Relaxed structures: P6222 NbSi2(10-11) on P63mc AlN(10-10)

2 cells of NbSi2(10-11) on 5 of AlN(10-10), with [1-210] along [0001]; the film is strained by +3.9% and −0.2% in the plane and −0.4% along its normal. The learned potential PET-MAD placed the film on the substrate, for up to three pairs of terminations. DFT then relaxed up to 6 Å on each side of the interface, with the rest of the substrate held and the rest of the film rigid, and the same atoms of each slab alone.

The interface (70 Al, 70 N, 24 Nb and 48 Si atoms), relaxed in r2SCAN+rVV10:
212
Lattice="0 4.9718 0 -15.5079 0 0 0 0 44.8" pbc="T T F"
N -12.408 3.088 6.569
N -9.306 3.088 6.569
N -6.205 3.088 6.569
N -3.103 3.088 6.569
N -0.002 3.088 6.569
Al -12.409 4.838 6.765
Al -9.308 4.838 6.765
Al -6.206 4.838 6.765
Al -3.104 4.838 6.765
Al -0.003 4.838 6.765
Al -13.958 2.504 7.335
Al -10.856 2.504 7.335
Al -7.755 2.504 7.335
Al -4.653 2.504 7.335
Al -1.552 2.504 7.335
N -13.96 0.605 7.399
N -10.858 0.605 7.399
N -7.757 0.605 7.399
N -4.655 0.605 7.399
N -1.553 0.605 7.399
N -13.958 3.065 9.209
N -10.857 3.065 9.209
N -7.755 3.065 9.209
N -4.654 3.065 9.209
N -1.552 3.065 9.209
Al -13.958 4.949 9.245
Al -10.857 4.949 9.245
Al -7.755 4.949 9.245
Al -4.654 4.949 9.245
Al -1.552 4.949 9.245
N -12.408 0.586 10.095
N -9.306 0.586 10.095
N -6.205 0.586 10.095
N -3.103 0.586 10.095
N -0.002 0.586 10.095
Al -12.407 2.49 10.091
Al -9.306 2.49 10.091
Al -6.204 2.49 10.091
Al -3.103 2.49 10.091
Al -0.001 2.49 10.091
N -12.406 3.066 11.889
N -9.305 3.066 11.889
N -6.203 3.066 11.889
N -3.102 3.066 11.889
N 0 3.066 11.889
Al -12.406 4.963 11.889
Al -9.305 4.963 11.889
Al -6.203 4.963 11.889
Al -3.102 4.963 11.889
Al 0 4.963 11.889
N -13.957 0.58 12.785
N -10.855 0.58 12.785
N -7.754 0.58 12.785
N -4.652 0.58 12.785
N -1.551 0.58 12.785
Al -13.957 2.478 12.785
Al -10.855 2.478 12.785
Al -7.754 2.478 12.785
Al -4.652 2.478 12.785
Al -1.551 2.478 12.785
N -13.957 3.066 14.575
N -10.855 3.066 14.575
N -7.754 3.066 14.575
N -4.652 3.066 14.575
N -1.551 3.066 14.575
Al -13.957 4.963 14.575
Al -10.855 4.963 14.575
Al -7.754 4.963 14.575
Al -4.652 4.963 14.575
Al -1.551 4.963 14.575
N -12.406 0.58 15.471
N -9.305 0.58 15.471
N -6.203 0.58 15.471
N -3.102 0.58 15.471
N 0 0.58 15.471
Al -12.406 2.478 15.471
Al -9.305 2.478 15.471
Al -6.203 2.478 15.471
Al -3.102 2.478 15.471
Al 0 2.478 15.471
N -12.406 3.066 17.261
N -9.305 3.066 17.261
N -6.203 3.066 17.261
N -3.102 3.066 17.261
N 0 3.066 17.261
Al -12.406 4.963 17.261
Al -9.305 4.963 17.261
Al -6.203 4.963 17.261
Al -3.102 4.963 17.261
Al 0 4.963 17.261
N -13.957 0.58 18.157
N -10.855 0.58 18.157
N -7.754 0.58 18.157
N -4.652 0.58 18.157
N -1.551 0.58 18.157
Al -13.957 2.478 18.157
Al -10.855 2.478 18.157
Al -7.754 2.478 18.157
Al -4.652 2.478 18.157
Al -1.551 2.478 18.157
Al -1.553 0.001 19.945
N -10.843 3.067 19.94
N -7.737 3.058 19.945
N -4.663 3.063 19.941
Al -4.665 4.954 19.933
Al -13.946 0.012 19.969
N -13.953 3.079 19.954
N -1.56 3.075 19.951
Al -10.852 4.967 19.969
Al -7.757 4.955 19.955
N -3.122 0.585 20.82
N -0.013 0.603 20.839
Al -12.387 2.489 20.829
Al -9.288 2.457 20.82
Al -3.121 2.474 20.821
Al -0.003 2.494 20.83
N -12.398 0.594 20.885
N -9.296 0.565 20.864
N -6.195 0.565 20.855
Al -6.199 2.462 20.855
N -9.261 3.047 22.59
N -12.352 3.121 22.618
N -3.16 3.089 22.605
N -0.001 3.143 22.629
Al -6.2 4.939 22.641
Al -3.144 4.96 22.587
Al -15.493 0.06 22.655
N -6.174 3.043 22.657
Al -9.289 4.947 22.696
Al -12.404 0.045 22.751
N -1.614 0.677 23.411
Al -10.817 2.425 23.449
Al -13.899 2.51 23.404
N -7.712 0.573 23.536
N -14.002 0.68 23.51
Al -1.591 2.607 23.477
N -4.636 0.544 23.571
N -10.82 0.587 23.583
Al -7.732 2.45 23.578
Al -4.649 2.466 23.637
Si -1.872 0.718 25.181
Si -4.874 4.867 25.307
Si -9.64 3.467 25.463
Nb -7.477 4.709 25.54
Nb -15.241 2.127 25.74
Si -12.745 2.25 25.858
Nb -10.523 1.012 25.999
Nb -2.662 3.303 26.184
Nb -5.589 2.335 26.603
Si -8.133 2.124 26.658
Si -0.436 4.606 26.676
Nb -13.412 4.72 26.767
Si -3.474 0.902 27.087
Si -11.213 3.521 27.289
Si -8.965 4.715 27.825
Si -1.237 2.089 27.904
Si -6.377 4.668 27.865
Si -14.178 2.081 28.018
Si -11.938 0.996 28.504
Si -4.234 3.447 28.497
Nb -9.707 2.249 29.021
Si -7.094 2.325 28.96
Nb -1.984 4.669 28.97
Si -14.862 4.751 29.019
Nb -4.928 0.975 29.605
Nb -12.657 3.48 29.626
Nb -0.114 2.204 30.222
Si -2.723 2.284 30.206
Nb -7.846 4.719 30.177
Si -10.445 4.78 30.219
Si -13.367 0.974 30.715
Si -5.613 3.46 30.715
Si -11.166 2.147 31.322
Si -3.413 4.633 31.322
Si -8.609 2.146 31.377
Si -0.855 4.631 31.377
Si -6.41 0.974 31.981
Si -14.164 3.46 31.981
Nb -4.17 2.22 32.505
Si -1.561 2.282 32.488
Nb -11.924 4.706 32.505
Si -9.315 4.768 32.488
Nb -14.864 0.976 33.095
Nb -7.111 3.462 33.095
Si -12.662 2.295 33.649
Si -4.908 4.781 33.649
Nb -10.043 2.215 33.676
Nb -2.289 4.701 33.676
Si -7.837 0.988 34.208
Si -0.083 3.474 34.208
Si -5.594 2.121 34.776
Si -13.348 4.607 34.776
Si -3.074 2.146 34.891
Si -10.828 4.632 34.891
Si -0.919 0.997 35.508
Si -8.673 3.482 35.508
Nb -14.112 2.2 35.892
Si -11.528 2.191 35.927
Nb -6.358 4.686 35.892
Si -3.774 4.677 35.927
Nb -9.29 0.959 36.61
Nb -1.536 3.444 36.61
Si -7.08 2.32 36.882
Si -14.834 4.805 36.882
Nb -4.554 2.189 37.146
Nb -12.308 4.675 37.146
Si -2.475 0.774 37.71
Si -10.229 3.26 37.71
Si -12.647 2.177 38.219
Si -4.894 4.663 38.219
Si -7.131 0.554 38.347
Si -14.885 3.04 38.347

The strained slab of P6222 NbSi2(10-11) alone (24 Nb and 48 Si atoms), relaxed in r2SCAN+rVV10:
72
Lattice="0 4.9718 0 -15.5079 0 0 0 0 26.88" pbc="T T F"
Si -2.033 1.013 6.839
Si -9.787 3.499 6.839
Nb -15.271 2.264 7.345
Nb -7.517 4.75 7.345
Si -12.711 2.163 7.396
Si -4.957 4.649 7.396
Nb -10.421 0.981 7.923
Nb -2.667 3.467 7.923
Si -8.21 2.303 8.248
Si -0.456 4.789 8.248
Nb -5.641 2.207 8.438
Nb -13.394 4.693 8.438
Si -3.398 1.004 8.867
Si -11.152 3.49 8.867
Si -14.157 2.137 9.641
Si -1.181 2.121 9.558
Si -8.935 4.607 9.558
Si -6.403 4.623 9.641
Si -11.958 0.959 10.212
Si -4.205 3.445 10.212
Nb -9.715 2.208 10.689
Si -7.098 2.298 10.682
Nb -1.961 4.693 10.689
Si -14.852 4.784 10.682
Nb -4.898 0.986 11.329
Nb -12.652 3.472 11.329
Nb -0.089 2.216 11.914
Si -2.692 2.285 11.915
Nb -7.843 4.702 11.914
Si -10.446 4.771 11.915
Si -13.356 0.973 12.422
Si -5.602 3.459 12.422
Si -11.155 2.146 13.029
Si -3.401 4.632 13.029
Si -8.597 2.144 13.084
Si -0.843 4.63 13.084
Si -6.399 0.973 13.688
Si -14.153 3.458 13.688
Nb -4.158 2.219 14.213
Si -1.549 2.281 14.195
Nb -11.912 4.705 14.213
Si -9.303 4.767 14.195
Nb -14.853 0.975 14.802
Nb -7.099 3.461 14.802
Nb -10.031 2.214 15.383
Si -12.65 2.294 15.356
Nb -2.277 4.7 15.383
Si -4.896 4.779 15.356
Si -7.825 0.987 15.915
Si -0.072 3.473 15.915
Si -5.582 2.12 16.483
Si -13.336 4.606 16.483
Si -3.063 2.145 16.598
Si -10.817 4.631 16.598
Si -0.907 0.995 17.215
Si -8.661 3.481 17.215
Nb -14.1 2.198 17.599
Si -11.517 2.19 17.634
Nb -6.346 4.684 17.599
Si -3.763 4.676 17.634
Nb -9.278 0.957 18.317
Nb -1.524 3.443 18.317
Si -7.069 2.318 18.589
Si -14.823 4.804 18.589
Nb -4.543 2.187 18.853
Nb -12.297 4.673 18.853
Si -2.463 0.773 19.417
Si -10.217 3.259 19.417
Si -12.636 2.176 19.926
Si -4.882 4.662 19.926
Si -7.119 0.553 20.054
Si -14.873 3.039 20.054

The interface (70 Al, 70 N, 24 Nb and 48 Si atoms), relaxed in r2SCAN+rVV10:
212
Lattice="0 4.9718 0 -15.5079 0 0 0 0 46.08" pbc="T T F"
N -12.408 3.088 7.048
N -9.306 3.088 7.048
N -6.205 3.088 7.048
N -3.103 3.088 7.048
N -0.002 3.088 7.048
Al -12.409 4.838 7.244
Al -9.308 4.838 7.244
Al -6.206 4.838 7.244
Al -3.104 4.838 7.244
Al -0.003 4.838 7.244
Al -13.958 2.504 7.814
Al -10.856 2.504 7.814
Al -7.755 2.504 7.814
Al -4.653 2.504 7.814
Al -1.552 2.504 7.814
N -13.96 0.605 7.877
N -10.858 0.605 7.877
N -7.757 0.605 7.877
N -4.655 0.605 7.877
N -1.553 0.605 7.877
N -13.958 3.065 9.687
N -10.857 3.065 9.687
N -7.755 3.065 9.687
N -4.654 3.065 9.687
N -1.552 3.065 9.687
Al -13.958 4.949 9.723
Al -10.857 4.949 9.723
Al -7.755 4.949 9.723
Al -4.654 4.949 9.723
Al -1.552 4.949 9.723
N -12.408 0.586 10.573
N -9.306 0.586 10.573
N -6.205 0.586 10.573
N -3.103 0.586 10.573
N -0.002 0.586 10.573
Al -12.407 2.49 10.569
Al -9.306 2.49 10.569
Al -6.204 2.49 10.569
Al -3.103 2.49 10.569
Al -0.001 2.49 10.569
N -12.406 3.066 12.368
N -9.305 3.066 12.368
N -6.203 3.066 12.368
N -3.102 3.066 12.368
N 0 3.066 12.368
Al -12.406 4.963 12.368
Al -9.305 4.963 12.368
Al -6.203 4.963 12.368
Al -3.102 4.963 12.368
Al 0 4.963 12.368
N -13.957 0.58 13.263
N -10.855 0.58 13.263
N -7.754 0.58 13.263
N -4.652 0.58 13.263
N -1.551 0.58 13.263
Al -13.957 2.478 13.263
Al -10.855 2.478 13.263
Al -7.754 2.478 13.263
Al -4.652 2.478 13.263
Al -1.551 2.478 13.263
N -13.957 3.066 15.054
N -10.855 3.066 15.054
N -7.754 3.066 15.054
N -4.652 3.066 15.054
N -1.551 3.066 15.054
Al -13.957 4.963 15.054
Al -10.855 4.963 15.054
Al -7.754 4.963 15.054
Al -4.652 4.963 15.054
Al -1.551 4.963 15.054
N -12.406 0.58 15.949
N -9.305 0.58 15.949
N -6.203 0.58 15.949
N -3.102 0.58 15.949
N 0 0.58 15.949
Al -12.406 2.478 15.949
Al -9.305 2.478 15.949
Al -6.203 2.478 15.949
Al -3.102 2.478 15.949
Al 0 2.478 15.949
N -12.406 3.066 17.74
N -9.305 3.066 17.74
N -6.203 3.066 17.74
N -3.102 3.066 17.74
N 0 3.066 17.74
Al -12.406 4.963 17.74
Al -9.305 4.963 17.74
Al -6.203 4.963 17.74
Al -3.102 4.963 17.74
Al 0 4.963 17.74
N -13.957 0.58 18.635
N -10.855 0.58 18.635
N -7.754 0.58 18.635
N -4.652 0.58 18.635
N -1.551 0.58 18.635
Al -13.957 2.478 18.635
Al -10.855 2.478 18.635
Al -7.754 2.478 18.635
Al -4.652 2.478 18.635
Al -1.551 2.478 18.635
Al -13.984 0.009 20.425
Al -1.552 0.005 20.436
N -13.984 3.083 20.43
N -10.835 3.073 20.423
N -7.758 3.059 20.422
N -4.636 3.065 20.438
N -1.538 3.079 20.436
Al -10.837 4.968 20.412
Al -7.746 4.955 20.425
Al -4.63 4.967 20.434
N -12.403 0.616 21.238
N -9.29 0.573 21.336
N -6.191 0.569 21.311
Al -12.409 2.501 21.274
Al -9.296 2.471 21.346
Al -6.21 2.462 21.297
Al -3.071 2.492 21.339
N -3.085 0.593 21.357
N -0.024 0.602 21.357
Al -0.008 2.504 21.383
Al -12.402 0.038 22.988
N -12.405 3.145 23.025
N -6.233 3.042 23.077
N -3.051 3.112 23.141
Al -9.285 4.936 23.122
Al -6.133 4.936 23.095
Al -3.086 0.027 23.183
Al -0.054 0.036 23.165
N -9.283 3.054 23.158
N -0.02 3.121 23.219
N -13.958 0.703 23.819
N -10.858 0.649 23.883
Al -4.628 2.449 23.878
N -7.712 0.5 23.995
N -4.623 0.619 23.992
Al -10.902 2.573 24.03
N -1.56 0.651 24.141
Al -7.75 2.44 24.13
Al -13.892 2.604 24.072
Al -1.57 2.554 24.186
Si -13.73 0.258 25.515
Si -11.381 0.5 25.587
Si -7.314 0.065 25.698
Si -5.594 3.378 25.862
Si -1.851 0.364 25.993
Nb -4.546 0.816 26.364
Nb -12.275 3.044 26.555
Si -9.76 2.999 26.606
Nb -7.457 2.037 27.19
Nb -15.208 4.204 27.208
Nb -2.6 3.047 27.476
Nb -10.406 0.597 27.836
Si -13.005 0.66 27.8
Si -0.419 1.751 28.032
Si -5.124 3.122 27.994
Si -8.159 4.447 28.154
Si -3.353 0.543 28.704
Si -5.928 0.594 28.761
Si -13.746 2.898 28.799
Si -11.166 3.017 28.891
Si -1.274 4.266 29.428
Si -8.966 1.898 29.534
Nb -14.524 0.535 29.962
Si -11.885 0.638 30.033
Nb -6.719 3.143 29.989
Si -4.054 3.148 30.093
Nb -1.905 1.806 30.543
Nb -9.647 4.344 30.617
Nb -4.849 0.6 31.166
Si -7.461 0.67 31.182
Nb -12.602 3.086 31.166
Si -15.215 3.156 31.182
Si -10.365 1.841 31.691
Si -2.611 4.327 31.691
Si -0.41 0.528 32.297
Si -8.165 3.014 32.297
Si -13.361 0.527 32.352
Si -5.607 3.013 32.352
Si -3.409 1.841 32.956
Si -11.162 4.327 32.956
Nb -8.922 0.601 33.481
Si -6.313 0.663 33.464
Si -14.067 3.149 33.464
Nb -1.168 3.087 33.481
Nb -11.87 1.84 34.063
Nb -4.116 4.326 34.063
Nb -14.781 0.604 34.642
Si -1.937 0.669 34.61
Nb -7.027 3.09 34.642
Si -9.691 3.155 34.61
Si -4.824 1.815 35.213
Si -12.578 4.301 35.213
Si -10.374 0.527 35.777
Si -7.814 0.527 35.83
Si -2.621 3.013 35.777
Si -0.06 3.013 35.83
Si -13.352 1.832 36.513
Si -5.598 4.318 36.513
Si -0.747 0.681 36.734
Si -8.501 3.167 36.734
Nb -3.322 0.573 36.955
Nb -11.076 3.059 36.955
Nb -6.372 1.831 37.56
Nb -14.126 4.317 37.56
Si -11.806 0.49 38.028
Si -4.052 2.975 38.028
Nb -9.242 0.577 38.068
Nb -1.488 3.063 38.068
Si -14.675 1.821 38.651
Si -6.921 4.307 38.651
Si -1.21 0.537 39.018
Si -8.964 3.023 39.018

The strained slab of P6222 NbSi2(10-11) alone (24 Nb and 48 Si atoms), relaxed in r2SCAN+rVV10:
72
Lattice="0 4.9718 0 -15.5079 0 0 0 0 26.88" pbc="T T F"
Si -12.482 0.747 6.692
Si -4.73 3.232 6.692
Si -14.57 2.002 7.155
Si -6.818 4.488 7.155
Si -1.914 0.668 7.734
Nb -4.503 0.8 7.655
Si -9.667 3.154 7.733
Nb -12.256 3.286 7.655
Nb -7.365 2.016 8.214
Nb -15.12 4.502 8.214
Nb -10.413 0.726 8.761
Nb -2.659 3.211 8.761
Si -13.012 0.904 8.971
Si -5.259 3.391 8.971
Si -0.41 2.025 9.256
Si -8.164 4.511 9.257
Si -5.932 0.696 9.911
Si -13.685 3.182 9.911
Si -3.376 0.701 9.984
Si -11.13 3.187 9.984
Si -8.942 1.983 10.551
Si -1.188 4.469 10.551
Nb -14.475 0.782 11.103
Si -11.819 0.815 11.132
Nb -6.721 3.268 11.103
Si -4.065 3.301 11.132
Nb -1.878 2.004 11.693
Nb -9.632 4.49 11.693
Si -7.438 0.833 12.298
Nb -4.826 0.762 12.281
Nb -12.58 3.248 12.281
Si -15.192 3.319 12.298
Si -10.343 2.004 12.806
Si -2.589 4.49 12.806
Si -0.388 0.691 13.413
Si -8.142 3.177 13.413
Si -13.338 0.689 13.468
Si -5.585 3.175 13.468
Si -3.386 2.003 14.072
Si -11.14 4.489 14.072
Nb -8.899 0.764 14.597
Si -6.29 0.826 14.579
Nb -1.145 3.249 14.597
Si -14.044 3.311 14.579
Nb -11.848 2.003 15.179
Nb -4.094 4.489 15.179
Si -1.915 0.831 15.726
Si -9.669 3.317 15.726
Nb -14.759 0.767 15.758
Nb -7.005 3.253 15.758
Si -4.801 1.978 16.328
Si -12.555 4.464 16.328
Si -10.352 0.689 16.892
Si -7.791 0.69 16.946
Si -2.598 3.175 16.892
Si -0.037 3.176 16.946
Si -13.33 1.995 17.629
Si -5.576 4.481 17.629
Si -0.725 0.844 17.85
Si -8.479 3.33 17.85
Nb -3.3 0.736 18.071
Nb -11.054 3.221 18.071
Nb -6.349 1.993 18.675
Nb -14.103 4.479 18.675
Si -11.784 0.652 19.143
Si -4.03 3.138 19.143
Nb -9.219 0.739 19.183
Nb -1.465 3.225 19.183
Si -14.653 1.984 19.767
Si -6.899 4.47 19.767
Si -1.187 0.7 20.133
Si -8.941 3.186 20.133

The interface (70 Al, 70 N, 24 Nb and 48 Si atoms), relaxed in r2SCAN+rVV10:
212
Lattice="0 4.9718 0 -15.5079 0 0 0 0 44.8" pbc="T T F"
N -12.408 3.088 6.529
N -9.306 3.088 6.529
N -6.205 3.088 6.529
N -3.103 3.088 6.529
N -0.002 3.088 6.529
Al -12.409 4.838 6.726
Al -9.308 4.838 6.726
Al -6.206 4.838 6.726
Al -3.104 4.838 6.726
Al -0.003 4.838 6.726
Al -13.958 2.504 7.295
Al -10.856 2.504 7.295
Al -7.755 2.504 7.295
Al -4.653 2.504 7.295
Al -1.552 2.504 7.295
N -13.96 0.605 7.358
N -10.858 0.605 7.358
N -7.757 0.605 7.358
N -4.655 0.605 7.358
N -1.553 0.605 7.358
N -13.958 3.065 9.169
N -10.857 3.065 9.169
N -7.755 3.065 9.169
N -4.654 3.065 9.169
N -1.552 3.065 9.169
Al -13.958 4.949 9.205
Al -10.857 4.949 9.205
Al -7.755 4.949 9.205
Al -4.654 4.949 9.205
Al -1.552 4.949 9.205
N -12.408 0.586 10.055
N -9.306 0.586 10.055
N -6.205 0.586 10.055
N -3.103 0.586 10.055
N -0.002 0.586 10.055
Al -12.407 2.49 10.051
Al -9.306 2.49 10.051
Al -6.204 2.49 10.051
Al -3.103 2.49 10.051
Al -0.001 2.49 10.051
N -12.406 3.066 11.85
N -9.305 3.066 11.85
N -6.203 3.066 11.85
N -3.102 3.066 11.85
N 0 3.066 11.85
Al -12.406 4.963 11.85
Al -9.305 4.963 11.85
Al -6.203 4.963 11.85
Al -3.102 4.963 11.85
Al 0 4.963 11.85
N -13.957 0.58 12.745
N -10.855 0.58 12.745
N -7.754 0.58 12.745
N -4.652 0.58 12.745
N -1.551 0.58 12.745
Al -13.957 2.478 12.745
Al -10.855 2.478 12.745
Al -7.754 2.478 12.745
Al -4.652 2.478 12.745
Al -1.551 2.478 12.745
N -13.957 3.066 14.536
N -10.855 3.066 14.536
N -7.754 3.066 14.536
N -4.652 3.066 14.536
N -1.551 3.066 14.536
Al -13.957 4.963 14.536
Al -10.855 4.963 14.536
Al -7.754 4.963 14.536
Al -4.652 4.963 14.536
Al -1.551 4.963 14.536
N -12.406 0.58 15.431
N -9.305 0.58 15.431
N -6.203 0.58 15.431
N -3.102 0.58 15.431
N 0 0.58 15.431
Al -12.406 2.478 15.431
Al -9.305 2.478 15.431
Al -6.203 2.478 15.431
Al -3.102 2.478 15.431
Al 0 2.478 15.431
N -12.406 3.066 17.222
N -9.305 3.066 17.222
N -6.203 3.066 17.222
N -3.102 3.066 17.222
N 0 3.066 17.222
Al -12.406 4.963 17.222
Al -9.305 4.963 17.222
Al -6.203 4.963 17.222
Al -3.102 4.963 17.222
Al 0 4.963 17.222
N -13.957 0.58 18.117
N -10.855 0.58 18.117
N -7.754 0.58 18.117
N -4.652 0.58 18.117
N -1.551 0.58 18.117
Al -13.957 2.478 18.117
Al -10.855 2.478 18.117
Al -7.754 2.478 18.117
Al -4.652 2.478 18.117
Al -1.551 2.478 18.117
N -13.95 3.064 19.896
N -10.856 3.06 19.917
N -7.758 3.059 19.924
N -4.686 3.063 19.905
N -1.543 3.065 19.898
Al -13.966 4.956 19.896
Al -10.858 4.955 19.892
Al -7.745 4.959 19.919
Al -4.667 4.965 19.934
Al -1.558 4.963 19.913
N -15.504 0.579 20.803
N -12.411 0.573 20.77
N -9.313 0.575 20.784
N -3.102 0.582 20.8
Al -15.493 2.474 20.786
Al -12.414 2.465 20.806
Al -9.308 2.468 20.821
Al -3.118 2.471 20.757
N -6.223 0.568 20.868
Al -6.216 2.471 20.851
N -3.135 3.089 22.5
Al -12.416 4.934 22.528
Al -9.342 4.934 22.541
Al -3.134 0 22.632
N -15.465 3.082 22.566
N -12.434 3.058 22.598
N -9.316 3.064 22.631
Al -15.505 4.964 22.599
N -6.231 3.06 22.675
Al -6.188 4.953 22.71
Al -1.577 2.526 23.346
N -13.934 0.573 23.446
N -10.868 0.591 23.386
N -7.867 0.57 23.504
N -4.643 0.573 23.501
N -1.529 0.652 23.455
Al -4.635 2.415 23.512
Al -13.966 2.496 23.604
Al -10.891 2.513 23.576
Al -7.774 2.501 23.587
Si -11.211 0.308 25.133
Si -13.578 0.312 25.209
Si -8.269 0.566 25.26
Si -1.467 0.584 25.323
Si -3.222 2.99 25.468
Si -0.807 3.267 25.587
Si -6.228 1.75 25.957
Nb -4.046 0.484 26.14
Si -9.306 2.71 26.099
Nb -11.88 2.83 26.237
Nb -14.833 1.656 26.925
Nb -7.018 4.09 26.91
Nb -9.971 0.339 27.356
Si -12.59 0.304 27.53
Si -4.762 2.93 27.507
Nb -2.203 2.876 27.706
Si -7.782 1.65 27.961
Si -15.467 4.196 27.962
Si -5.498 0.517 28.53
Si -13.34 2.974 28.544
Si -2.933 0.458 28.564
Si -10.748 2.913 28.565
Si -8.561 4.102 29.217
Si -0.74 1.565 29.28
Si -11.414 0.309 29.735
Nb -14.018 0.397 29.791
Si -3.717 2.804 29.82
Nb -6.31 2.889 29.751
Nb -9.245 1.643 30.335
Nb -1.486 4.101 30.366
Nb -4.426 0.379 30.94
Nb -12.18 2.865 30.94
Si -7.038 0.309 30.956
Si -14.791 2.795 30.956
Si -2.188 1.624 31.464
Si -9.942 4.109 31.464
Si -15.495 0.451 32.071
Si -12.938 0.452 32.126
Si -7.742 2.937 32.071
Si -5.184 2.938 32.126
Si -10.739 1.624 32.73
Si -2.986 4.11 32.73
Si -5.902 0.318 33.216
Nb -8.505 0.378 33.225
Si -13.656 2.804 33.216
Nb -0.751 2.863 33.225
Nb -3.699 1.611 33.817
Nb -11.453 4.097 33.817
Nb -14.382 0.389 34.415
Nb -6.628 2.875 34.415
Si -1.482 0.305 34.469
Si -9.236 2.791 34.469
Si -12.178 1.641 34.934
Si -4.424 4.127 34.934
Si -9.976 0.445 35.519
Si -2.222 2.931 35.519
Si -7.417 0.451 35.563
Si -15.171 2.937 35.563
Si -5.225 1.63 36.283
Si -12.979 4.116 36.283
Nb -2.967 0.388 36.688
Nb -10.721 2.874 36.688
Si -0.438 0.359 37.017
Si -8.192 2.845 37.017
Nb -13.697 1.625 37.238
Nb -5.943 4.111 37.238
Nb -8.844 0.356 37.77
Si -11.395 0.465 37.763
Nb -1.09 2.841 37.77
Si -3.641 2.95 37.763
Si -6.624 1.597 38.325
Si -14.378 4.083 38.325

The strained slab of P6222 NbSi2(10-11) alone (24 Nb and 48 Si atoms), relaxed in r2SCAN+rVV10:
72
Lattice="0 4.9718 0 -15.5079 0 0 0 0 26.88" pbc="T T F"
Si -1.606 1.936 6.726
Si -9.36 4.421 6.726
Si -11.552 0.323 6.91
Si -3.798 2.809 6.91
Si -6.288 1.647 7.528
Si -14.042 4.133 7.528
Nb -4.091 0.33 8.004
Nb -11.845 2.816 8.004
Si -1.568 0.177 8.215
Si -9.322 2.663 8.215
Nb -14.877 1.562 8.556
Nb -7.122 4.047 8.556
Si -12.645 0.314 9.187
Nb -10.044 0.312 9.239
Si -4.891 2.8 9.187
Nb -2.29 2.798 9.239
Si -7.761 1.519 9.652
Si -0.007 4.005 9.652
Si -5.583 0.383 10.261
Si -13.337 2.869 10.261
Si -3.041 0.409 10.379
Si -10.795 2.895 10.379
Si -0.829 1.548 10.963
Si -8.583 4.034 10.963
Si -11.495 0.233 11.484
Nb -14.11 0.301 11.472
Si -3.741 2.719 11.484
Nb -6.356 2.787 11.472
Nb -9.293 1.55 12.08
Nb -1.539 4.036 12.08
Si -7.098 0.229 12.682
Nb -4.486 0.299 12.666
Si -14.852 2.715 12.682
Nb -12.24 2.785 12.666
Si -2.249 1.544 13.191
Si -10.003 4.03 13.191
Si -0.048 0.371 13.798
Si -7.802 2.857 13.798
Si -12.999 0.373 13.852
Si -5.245 2.858 13.852
Si -10.8 1.544 14.457
Si -3.046 4.03 14.457
Si -5.962 0.238 14.943
Si -13.716 2.724 14.943
Nb -8.566 0.298 14.951
Nb -0.812 2.784 14.951
Nb -3.76 1.532 15.544
Nb -11.514 4.017 15.544
Nb -14.443 0.309 16.142
Nb -6.689 2.795 16.142
Si -1.543 0.225 16.195
Si -9.296 2.711 16.195
Si -12.239 1.561 16.66
Si -4.485 4.047 16.66
Si -10.037 0.365 17.246
Si -2.283 2.851 17.246
Si -7.478 0.371 17.29
Si -15.232 2.857 17.29
Si -5.286 1.55 18.009
Si -13.04 4.036 18.009
Nb -3.028 0.308 18.414
Nb -10.782 2.794 18.414
Si -0.498 0.28 18.744
Si -8.252 2.766 18.744
Nb -13.758 1.545 18.965
Nb -6.004 4.031 18.965
Nb -8.904 0.276 19.496
Si -11.456 0.385 19.489
Nb -1.15 2.762 19.496
Si -3.702 2.871 19.489
Si -6.685 1.517 20.052
Si -14.438 4.003 20.052
